Relaxed structures: I4/mcm Cr5B3(101) on Fm-3m TiN(100)

3 cells of Cr5B3(101) on 10 of TiN(100), with [11-1] along [011]; the film is strained by +3.4% and −4.8% in the plane and +0.6% along its normal. The learned potential PET-MAD placed the film on the substrate, for up to three pairs of terminations. DFT then relaxed up to 6 Å on each side of the interface, with the rest of the substrate held and the rest of the film rigid, and the same atoms of each slab alone.

The interface (45 B, 75 Cr, 60 N and 60 Ti atoms), relaxed in r2SCAN+rVV10:
240
Lattice="5.9858 0 0 0 14.9645 0 0 0 38.4" pbc="T T F"
N 0.001 0 7.474
N 2.994 0 7.474
N 0.001 2.993 7.474
N 2.994 2.993 7.474
N 0.001 5.985 7.474
N 2.994 5.985 7.474
N 0.001 8.978 7.474
N 2.994 8.978 7.474
N 0.001 11.971 7.474
N 2.994 11.971 7.474
Ti 1.496 1.494 7.656
Ti 4.489 1.494 7.656
Ti 1.496 4.487 7.656
Ti 4.489 4.487 7.656
Ti 1.496 7.48 7.656
Ti 4.489 7.48 7.656
Ti 1.496 10.473 7.656
Ti 4.489 10.473 7.656
Ti 1.496 13.466 7.656
Ti 4.489 13.466 7.656
N 1.496 1.495 9.637
N 4.489 1.495 9.637
N 1.496 4.488 9.637
N 4.489 4.488 9.637
N 1.496 7.48 9.637
N 4.489 7.48 9.637
N 1.496 10.473 9.637
N 4.489 10.473 9.637
N 1.496 13.466 9.637
N 4.489 13.466 9.637
Ti 2.991 2.991 9.657
Ti 5.984 2.991 9.657
Ti 2.991 5.984 9.657
Ti 5.984 5.984 9.657
Ti 2.991 8.977 9.657
Ti 5.984 8.977 9.657
Ti 2.991 11.969 9.657
Ti 5.984 11.969 9.657
Ti 2.991 14.962 9.657
Ti 5.984 14.962 9.657
Ti 1.494 1.496 11.737
Ti 4.487 1.496 11.737
Ti 1.494 4.489 11.737
Ti 4.487 4.489 11.737
Ti 1.494 7.482 11.737
Ti 4.487 7.482 11.737
Ti 1.494 10.475 11.737
Ti 4.487 10.475 11.737
Ti 1.494 13.468 11.737
Ti 4.487 13.468 11.737
N -0.001 -0.001 11.767
N 2.992 -0.001 11.767
N -0.001 2.992 11.767
N 2.992 2.992 11.767
N -0.001 5.984 11.767
N 2.992 5.984 11.767
N -0.001 8.977 11.767
N 2.992 8.977 11.767
N -0.001 11.97 11.767
N 2.992 11.97 11.767
N 4.485 7.476 13.832
Ti 2.996 8.971 13.834
N 4.492 10.466 13.848
Ti 2.996 11.968 13.845
N 1.504 13.467 13.841
Ti 0.001 0.001 13.876
Ti 2.999 0.001 13.866
N 1.489 1.496 13.881
N 4.481 1.497 13.871
Ti 2.976 2.999 13.893
Ti 5.966 2.989 13.882
N 1.482 4.486 13.882
N 4.478 4.486 13.882
Ti 2.985 5.978 13.88
Ti 5.975 5.971 13.875
N 1.495 7.473 13.858
Ti 0.01 8.97 13.864
N 1.508 10.47 13.855
Ti 0.016 11.964 13.863
N 4.493 13.462 13.866
Ti 4.473 7.503 15.927
N 0.013 8.979 15.95
N 3.002 8.972 15.918
Ti 1.54 13.415 15.941
N 5.983 14.946 15.948
Ti 1.465 1.479 16.011
Ti 4.454 1.54 16.01
N 2.956 3 15.994
Ti 1.425 4.499 15.996
Ti 4.478 4.502 16.005
N 2.967 5.996 15.986
N 5.963 5.996 16.026
Ti 1.504 7.507 15.978
Ti 1.551 10.432 15.953
Ti 4.493 10.46 15.97
N 0.027 11.936 15.979
N 3.025 11.942 15.991
Ti 4.511 13.43 15.994
N 3.003 14.955 16.01
N 5.95 2.998 16.081
N 4.455 7.527 17.938
Ti 5.964 8.959 18.021
N 4.533 10.416 18.038
N 1.542 13.417 17.963
N 4.582 13.362 18.015
Ti 0.082 14.824 17.982
N 1.45 1.385 18.108
N 4.394 1.541 18.068
Ti 2.76 3.053 18.072
N 4.421 4.552 18.141
Ti 2.929 6.129 18.084
N 1.512 7.569 18.067
N 1.623 10.378 18.053
Ti 0.081 11.891 18.129
N 1.423 4.585 18.152
Ti 5.957 6.022 18.232
Ti 3.018 11.954 18.227
Ti 3.085 14.899 18.211
Ti 5.864 2.929 18.395
Ti 3.225 8.943 18.721
B 1.527 10.395 19.544
B 4.093 4.76 19.607
Cr 4.859 13.145 19.936
Cr 1.215 7.652 19.994
B 5.454 0.132 20.082
Cr 1.4 0.909 20.086
Cr 3.455 2.508 20.208
B 5.142 8.003 20.173
B 1.288 2.916 20.299
Cr 1.849 4.881 20.252
B 2.907 13.208 20.273
Cr 5.733 10.051 20.718
Cr 3.595 11.085 20.679
Cr 5.734 5.982 20.809
Cr 3.456 6.83 20.901
Cr 3.648 0.196 21.032
Cr 1.369 11.939 21.001
Cr 5.521 1.887 21.13
B 4.011 8.919 21.114
B 0.19 3.936 21.223
B 1.911 14.032 21.315
Cr 2.01 9.237 21.547
Cr 4.128 4.229 21.673
Cr 5.958 14.212 21.831
B 5.437 11.985 21.897
B 1.565 6.949 21.998
B 3.68 2.051 22.211
Cr 1.768 2.926 22.296
Cr 5.65 8.003 22.272
Cr 3.59 12.992 22.324
B 4.507 6.149 22.601
B 2.465 11.13 22.566
B 0.558 1.156 22.697
Cr 0.382 5.309 23.018
Cr 4.307 10.286 22.97
Cr 2.354 0.333 23.094
Cr 3.449 7.925 23.131
Cr 5.542 2.969 23.225
Cr 1.444 12.915 23.212
Cr 2.606 5.539 23.316
Cr 0.554 10.54 23.281
Cr 4.604 0.563 23.399
B 2.41 9.689 23.696
B 4.46 4.721 23.753
B 0.454 14.697 23.804
Cr 1.253 7.866 24.036
Cr 3.275 2.902 24.099
Cr 5.207 12.825 24.065
B 1.402 3.897 24.371
B 5.363 8.886 24.354
B 3.372 13.865 24.4
Cr 0.893 1.671 24.727
Cr 4.874 6.648 24.67
Cr 2.875 11.607 24.656
B 4.826 1.904 25.016
B 2.831 6.892 25.016
B 0.836 11.88 25.016
Cr 5.48 3.953 25.465
Cr 3.485 8.941 25.465
Cr 1.49 13.929 25.465
Cr 3.311 4.851 25.574
Cr 1.316 9.839 25.574
Cr 5.306 14.828 25.574
Cr 3.139 0.761 25.682
Cr 1.144 5.749 25.682
Cr 5.135 10.737 25.682
B 3.792 2.811 26.131
B 1.797 7.799 26.131
B 5.787 12.787 26.131
Cr 1.751 3.075 26.446
Cr 5.741 8.063 26.446
Cr 3.746 13.051 26.446
B 1.255 0.827 26.755
B 5.245 5.815 26.755
B 3.25 10.804 26.755
Cr 5.382 1.847 27.083
Cr 3.386 6.835 27.083
Cr 1.391 11.823 27.083
B 4.183 0.016 27.392
B 2.188 5.004 27.392
B 0.192 9.992 27.392
Cr 4.046 4.177 27.786
Cr 2.051 9.165 27.786
Cr 0.056 14.153 27.786
Cr 3.152 1.779 27.967
Cr 1.157 6.768 27.967
Cr 5.148 11.756 27.967
Cr 0.292 4.423 28.114
Cr 4.282 9.412 28.114
Cr 2.287 14.4 28.114
B 2.132 3.575 28.513
B 0.137 8.563 28.513
B 4.127 13.552 28.513
Cr 0.968 1.719 28.784
Cr 4.958 6.707 28.784
Cr 2.963 11.695 28.784
B 5.076 2.774 29.075
B 3.08 7.763 29.075
B 1.085 12.751 29.075
Cr 4.659 0.525 29.437
Cr 2.663 5.513 29.437
Cr 0.668 10.502 29.437
B 2.611 0.754 30.006
B 0.616 5.742 30.006
B 4.606 10.73 30.006
Cr 3.192 2.822 30.097
Cr 1.196 7.81 30.097
Cr 5.187 12.799 30.097
Cr 0.894 3.606 30.291
Cr 4.739 4.706 30.268
Cr 4.885 8.595 30.291
Cr 2.743 9.694 30.268
Cr 2.89 13.583 30.291
Cr 0.748 14.682 30.268
B 1.486 1.672 30.899
B 5.477 6.661 30.899
B 3.481 11.649 30.899
Cr 5.425 1.958 30.979
Cr 3.43 6.946 30.979
Cr 1.434 11.934 30.979

The strained slab of I4/mcm Cr5B3(101) alone (45 B and 75 Cr atoms), relaxed in r2SCAN+rVV10:
120
Lattice="5.9858 0 0 0 14.9645 0 0 0 25.6" pbc="T T F"
B 5.647 0.139 7.261
B 3.652 5.127 7.261
B 1.657 10.115 7.261
Cr 3.193 2.999 7.453
Cr 1.198 7.987 7.453
Cr 5.189 12.975 7.453
B 1.125 3.064 7.567
B 5.116 8.052 7.566
B 3.121 13.041 7.566
Cr 3.774 0.044 8.139
Cr 1.593 1.035 8.078
Cr 1.779 5.032 8.139
Cr 5.583 6.023 8.078
Cr 5.769 10.02 8.139
Cr 3.588 11.011 8.078
Cr 5.44 1.86 8.36
Cr 3.444 6.848 8.36
Cr 1.449 11.836 8.36
B 0.015 3.937 8.501
B 4.006 8.925 8.501
B 2.011 13.914 8.501
Cr 4.027 4.163 9.085
Cr 2.032 9.152 9.085
Cr 0.037 14.14 9.085
B 3.511 1.925 9.328
B 1.516 6.913 9.328
B 5.507 11.901 9.328
Cr 1.653 2.97 9.67
Cr 5.644 7.958 9.67
Cr 3.648 12.947 9.67
B 0.509 1.139 9.966
B 4.499 6.127 9.966
B 2.504 11.115 9.966
Cr 2.334 0.286 10.368
Cr 0.339 5.275 10.368
Cr 4.33 10.263 10.368
Cr 5.477 2.928 10.553
Cr 3.482 7.916 10.553
Cr 1.486 12.904 10.553
Cr 4.565 0.534 10.677
Cr 2.57 5.522 10.677
Cr 0.575 10.51 10.677
B 4.428 4.695 11.118
B 2.433 9.683 11.118
B 0.438 14.671 11.118
Cr 3.227 2.839 11.411
Cr 1.232 7.828 11.411
Cr 5.223 12.816 11.411
B 1.381 3.873 11.736
B 5.371 8.862 11.736
B 3.376 13.85 11.736
Cr 0.882 1.627 12.036
Cr 4.873 6.615 12.036
Cr 2.877 11.603 12.036
B 4.819 1.877 12.366
B 2.824 6.865 12.366
B 0.828 11.853 12.366
Cr 5.473 3.926 12.815
Cr 3.478 8.914 12.815
Cr 1.482 13.902 12.815
Cr 3.304 4.824 12.924
Cr 1.308 9.812 12.924
Cr 5.299 14.801 12.924
Cr 3.132 0.734 13.032
Cr 1.136 5.722 13.032
Cr 5.127 10.71 13.032
B 3.784 2.784 13.482
B 1.789 7.772 13.482
B 5.78 12.76 13.482
Cr 1.743 3.048 13.796
Cr 5.734 8.036 13.796
Cr 3.739 13.024 13.796
B 1.247 0.8 14.106
B 5.238 5.788 14.106
B 3.242 10.777 14.106
Cr 5.374 1.82 14.433
Cr 3.379 6.808 14.433
Cr 1.383 11.796 14.433
B 2.18 4.977 14.742
B 0.185 9.965 14.742
B 4.175 14.953 14.742
Cr 4.039 4.15 15.136
Cr 2.043 9.138 15.136
Cr 0.048 14.126 15.136
Cr 3.145 1.752 15.317
Cr 1.15 6.741 15.317
Cr 5.14 11.729 15.317
Cr 0.284 4.396 15.464
Cr 4.275 9.385 15.464
Cr 2.28 14.373 15.464
B 2.125 3.548 15.863
B 0.129 8.536 15.863
B 4.12 13.525 15.863
Cr 0.961 1.692 16.134
Cr 4.951 6.68 16.134
Cr 2.956 11.668 16.134
B 5.068 2.747 16.425
B 3.073 7.736 16.425
B 1.077 12.724 16.425
Cr 4.651 0.498 16.787
Cr 2.656 5.487 16.787
Cr 0.661 10.475 16.787
B 2.603 0.727 17.356
Cr 3.184 2.795 17.448
B 0.608 5.715 17.356
Cr 1.189 7.783 17.448
B 4.599 10.703 17.356
Cr 5.179 12.771 17.448
Cr 0.887 3.579 17.641
Cr 4.731 4.679 17.619
Cr 4.878 8.568 17.641
Cr 2.736 9.667 17.619
Cr 2.882 13.556 17.641
Cr 0.741 14.655 17.619
B 1.479 1.645 18.249
B 5.469 6.634 18.249
B 3.474 11.622 18.249
Cr 5.417 1.931 18.329
Cr 3.422 6.919 18.329
Cr 1.427 11.907 18.329

The interface (45 B, 75 Cr, 60 N and 60 Ti atoms), relaxed in r2SCAN+rVV10:
240
Lattice="5.9858 0 0 0 14.9645 0 0 0 38.4" pbc="T T F"
N 0.001 0 7.418
N 2.994 0 7.418
N 0.001 2.993 7.418
N 2.994 2.993 7.418
N 0.001 5.985 7.418
N 2.994 5.985 7.418
N 0.001 8.978 7.418
N 2.994 8.978 7.418
N 0.001 11.971 7.418
N 2.994 11.971 7.418
Ti 1.496 1.494 7.6
Ti 4.489 1.494 7.6
Ti 1.496 4.487 7.6
Ti 4.489 4.487 7.6
Ti 1.496 7.48 7.6
Ti 4.489 7.48 7.6
Ti 1.496 10.473 7.6
Ti 4.489 10.473 7.6
Ti 1.496 13.466 7.6
Ti 4.489 13.466 7.6
N 1.496 1.495 9.581
N 4.489 1.495 9.581
Ti 2.991 2.991 9.601
Ti 5.984 2.991 9.601
N 1.496 4.488 9.581
N 4.489 4.488 9.581
Ti 2.991 5.984 9.601
Ti 5.984 5.984 9.601
N 1.496 7.48 9.581
N 4.489 7.48 9.581
Ti 2.991 8.977 9.601
Ti 5.984 8.977 9.601
N 1.496 10.473 9.581
N 4.489 10.473 9.581
Ti 2.991 11.969 9.601
Ti 5.984 11.969 9.601
N 1.496 13.466 9.581
N 4.489 13.466 9.581
Ti 2.991 14.962 9.601
Ti 5.984 14.962 9.601
N -0.001 -0.001 11.711
N 2.992 -0.001 11.711
Ti 1.494 1.496 11.681
Ti 4.487 1.496 11.681
N -0.001 2.992 11.711
N 2.992 2.992 11.711
Ti 1.494 4.489 11.681
Ti 4.487 4.489 11.681
N -0.001 5.984 11.711
N 2.992 5.984 11.711
Ti 1.494 7.482 11.681
Ti 4.487 7.482 11.681
N -0.001 8.977 11.711
N 2.992 8.977 11.711
Ti 1.494 10.475 11.681
Ti 4.487 10.475 11.681
N -0.001 11.97 11.711
N 2.992 11.97 11.711
Ti 1.494 13.468 11.681
Ti 4.487 13.468 11.681
Ti 2.987 -0.001 13.808
N 1.492 1.487 13.823
N 4.479 1.488 13.786
Ti 2.978 2.984 13.808
Ti 5.974 2.986 13.829
N 1.489 4.487 13.782
N 4.474 4.491 13.798
Ti 2.976 5.978 13.799
Ti 5.98 5.981 13.802
N 1.496 7.48 13.793
N 4.487 7.479 13.801
Ti 0.01 8.984 13.81
Ti 2.998 8.982 13.798
N 1.506 10.48 13.813
N 4.497 10.478 13.773
Ti 0.014 11.973 13.826
Ti 3.005 11.979 13.836
N 1.501 13.471 13.828
N 4.496 13.47 13.836
Ti 0.002 14.961 13.836
Ti 4.431 1.463 15.907
N 2.959 2.998 15.944
N 5.956 2.993 15.874
Ti 1.483 4.509 15.862
Ti 4.437 4.524 15.912
N 2.969 6 15.945
N 5.964 5.991 15.925
Ti 1.485 7.464 15.893
Ti 4.486 7.466 15.916
N 0.025 8.971 15.916
N 3.007 8.97 15.87
Ti 1.527 10.473 15.935
Ti 4.551 10.483 15.853
N 3.019 11.97 15.944
Ti 1.535 13.476 15.919
Ti 1.492 1.489 15.981
N 0.048 11.97 15.984
Ti 4.503 13.471 15.99
N 2.975 14.948 15.963
N 0.006 14.962 15.964
N 4.403 1.465 17.897
Ti 5.905 3.125 17.868
Ti 3.097 8.969 17.932
Ti 5.888 0.061 18.047
N 1.414 4.547 17.975
N 4.412 4.602 18.026
Ti 5.969 5.987 18.019
N 1.448 7.47 18.024
N 4.516 7.471 17.979
Ti 0.026 8.981 18.012
N 1.597 10.396 18.033
N 4.57 10.408 17.96
Ti 3.174 11.842 17.99
N 1.407 1.585 18.107
Ti 2.97 3.053 18.124
N 4.529 13.417 18.087
Ti 2.872 6.012 18.163
Ti 0.079 11.801 18.165
N 1.642 13.381 18.339
Ti 3.042 0.108 18.55
B 0.86 13.483 19.607
B 4.963 3.055 19.892
Cr 4.662 7.423 19.943
Cr 0.823 2.034 19.951
B 2.977 8.473 19.976
Cr 1.828 10.188 19.999
Cr 4.128 4.965 20.083
Cr 4.754 13.015 20.096
Cr 0.966 7.71 20.184
Cr 2.56 12.541 20.307
Cr 5.968 0.16 20.493
Cr 2.991 2.64 20.623
B 2.806 6.733 20.6
B 0.575 11.865 20.57
B 4.782 1.753 20.878
Cr 1.626 5.03 21.011
Cr 5.47 10.009 21
Cr 3.516 0.068 21.191
B 5.757 6.059 21.334
B 3.647 11.044 21.408
B 1.735 1.069 21.605
Cr 5.239 3.772 21.798
Cr 3.14 8.755 21.835
Cr 1.131 13.726 21.775
B 1.085 9.065 21.897
B 3.175 4.111 22.015
B 5.069 14.002 22.069
Cr 3.835 6.103 22.415
Cr 1.743 11.073 22.414
Cr 1.601 6.974 22.476
Cr 5.517 11.943 22.487
Cr 5.789 1.072 22.641
Cr 3.67 2.028 22.702
Cr 1.442 2.922 22.741
Cr 5.425 7.872 22.671
Cr 3.417 12.84 22.712
B 2.108 4.969 23.094
B 0.062 9.919 23.069
B 4.067 14.902 23.189
Cr 2.046 0.202 23.535
Cr 0.067 5.233 23.461
Cr 4.015 10.191 23.475
B 5.545 2.969 23.827
B 3.549 7.93 23.798
B 1.542 12.92 23.796
Cr 3.678 4.015 24.107
Cr 1.66 8.973 24.069
Cr 5.659 13.926 24.127
B 2.486 2.153 24.439
B 0.495 7.141 24.378
B 4.48 12.104 24.399
Cr 2.338 6.301 24.801
Cr 0.335 11.266 24.786
Cr 4.329 1.3 24.887
Cr 1.458 3.911 24.982
Cr 5.448 8.899 24.982
Cr 3.453 13.887 24.982
Cr 0.576 1.526 25.112
Cr 4.567 6.514 25.112
Cr 2.571 11.502 25.112
B 2.426 0.695 25.548
B 0.431 5.683 25.548
B 4.422 10.671 25.548
Cr 5.227 3.844 25.842
Cr 3.232 8.832 25.842
Cr 1.237 13.82 25.842
B 3.38 4.881 26.178
B 1.384 9.87 26.178
B 5.375 14.858 26.178
Cr 2.881 2.625 26.475
Cr 0.886 7.613 26.475
Cr 4.876 12.601 26.475
B 0.826 2.878 26.788
B 4.816 7.866 26.788
B 2.821 12.854 26.788
Cr 1.487 4.921 27.237
Cr 5.477 9.909 27.237
Cr 3.482 14.898 27.237
Cr 1.305 0.834 27.348
Cr 5.295 5.822 27.348
Cr 3.3 10.81 27.348
Cr 5.129 1.752 27.483
Cr 3.133 6.74 27.483
Cr 1.138 11.728 27.483
B 5.782 3.78 27.922
B 3.787 8.768 27.922
B 1.792 13.757 27.922
Cr 3.739 4.063 28.225
Cr 1.743 9.051 28.225
Cr 5.734 14.039 28.225
B 3.276 1.783 28.537
B 1.281 6.771 28.537
B 5.271 11.759 28.537
Cr 1.451 2.813 28.798
Cr 5.442 7.801 28.798
Cr 3.446 12.789 28.798
B 0.151 0.991 29.167
B 4.142 5.98 29.167
B 2.147 10.968 29.167
Cr 2.028 0.182 29.587
Cr 0.033 5.17 29.587
Cr 4.024 10.158 29.587
Cr 5.214 2.803 29.847
Cr 3.219 7.791 29.847
Cr 1.223 12.779 29.847
Cr 4.244 0.309 29.875
Cr 2.248 5.298 29.875
Cr 0.253 10.286 29.875
B 4.117 4.574 30.336
B 2.122 9.562 30.336
B 0.127 14.551 30.336
Cr 2.914 2.769 30.468
Cr 0.918 7.757 30.468
Cr 4.909 12.745 30.468
B 1.048 3.668 30.727
B 5.038 8.657 30.727
B 3.043 13.645 30.727
Cr 0.671 1.615 31.044
Cr 4.662 6.604 31.044
Cr 2.666 11.592 31.044

The strained slab of I4/mcm Cr5B3(101) alone (45 B and 75 Cr atoms), relaxed in r2SCAN+rVV10:
120
Lattice="5.9858 0 0 0 14.9645 0 0 0 25.6" pbc="T T F"
B 4.713 3.135 7.078
B 2.718 8.124 7.078
B 0.723 13.112 7.078
Cr 0.103 0.04 7.684
Cr 4.093 5.028 7.684
Cr 2.098 10.017 7.684
B 4.697 1.628 7.832
Cr 0.61 2.672 7.786
B 2.702 6.617 7.833
Cr 4.6 7.66 7.786
B 0.707 11.605 7.832
Cr 2.605 12.648 7.786
Cr 2.896 2.693 7.915
Cr 0.901 7.681 7.915
Cr 4.891 12.669 7.915
Cr 3.512 0 8.492
Cr 1.517 4.988 8.492
Cr 5.508 9.976 8.492
B 1.713 1.068 8.849
B 5.703 6.057 8.849
B 3.708 11.045 8.849
Cr 5.179 3.799 9.176
Cr 3.184 8.787 9.176
Cr 1.189 13.775 9.176
B 3.116 4.091 9.426
B 1.12 9.079 9.426
B 5.111 14.067 9.426
Cr 5.784 1.109 9.884
Cr 3.789 6.098 9.884
Cr 1.794 11.086 9.884
Cr 3.627 2.016 9.978
Cr 1.632 7.004 9.978
Cr 5.623 11.992 9.978
Cr 1.427 2.899 10.161
Cr 5.418 7.887 10.161
Cr 3.422 12.875 10.161
B 2.087 4.956 10.542
B 0.092 9.944 10.542
B 4.082 14.933 10.542
Cr 2.054 0.227 10.905
Cr 0.058 5.215 10.905
Cr 4.049 10.203 10.905
B 5.534 2.959 11.214
B 3.538 7.947 11.214
B 1.543 12.935 11.214
Cr 3.665 3.984 11.521
Cr 1.67 8.973 11.521
Cr 5.66 13.961 11.52
B 2.507 2.143 11.829
B 0.512 7.131 11.829
B 4.503 12.119 11.829
Cr 4.348 1.301 12.263
Cr 2.353 6.289 12.263
Cr 0.357 11.277 12.263
Cr 1.47 3.916 12.4
Cr 5.461 8.904 12.4
Cr 3.466 13.892 12.4
Cr 0.589 1.531 12.531
Cr 4.579 6.519 12.531
Cr 2.584 11.507 12.531
B 2.439 0.7 12.966
B 0.444 5.689 12.966
B 4.434 10.677 12.966
Cr 5.24 3.849 13.26
Cr 3.244 8.837 13.26
Cr 1.249 13.825 13.26
B 3.392 4.887 13.597
B 1.397 9.875 13.597
B 5.387 14.863 13.597
Cr 2.893 2.63 13.893
Cr 0.898 7.618 13.893
Cr 4.889 12.606 13.893
B 0.838 2.883 14.206
B 4.829 7.871 14.206
B 2.833 12.859 14.206
Cr 1.499 4.926 14.655
Cr 5.49 9.915 14.655
Cr 3.495 14.903 14.655
Cr 1.317 0.839 14.766
Cr 5.308 5.827 14.766
Cr 3.313 10.815 14.766
Cr 5.141 1.757 14.901
Cr 3.146 6.745 14.901
Cr 1.151 11.733 14.901
B 5.795 3.785 15.341
B 3.8 8.774 15.341
B 1.804 13.762 15.341
Cr 3.751 4.068 15.644
Cr 1.756 9.056 15.644
Cr 5.746 14.044 15.644
B 3.289 1.788 15.956
B 1.293 6.776 15.956
B 5.284 11.764 15.956
Cr 1.464 2.818 16.216
Cr 5.454 7.806 16.216
Cr 3.459 12.794 16.216
B 0.164 0.997 16.585
B 4.155 5.985 16.585
B 2.159 10.973 16.585
Cr 2.041 0.187 17.006
Cr 0.046 5.175 17.006
Cr 4.036 10.164 17.006
Cr 4.256 0.315 17.293
Cr 5.226 2.808 17.265
Cr 2.261 5.303 17.293
Cr 3.231 7.796 17.265
Cr 0.266 10.291 17.293
Cr 1.236 12.784 17.265
B 4.13 4.579 17.754
B 2.135 9.568 17.754
B 0.139 14.556 17.754
Cr 2.926 2.774 17.886
Cr 0.931 7.762 17.886
Cr 4.921 12.75 17.886
B 1.06 3.674 18.145
B 5.051 8.662 18.145
B 3.056 13.65 18.145
Cr 0.684 1.621 18.462
Cr 4.674 6.609 18.462
Cr 2.679 11.597 18.462
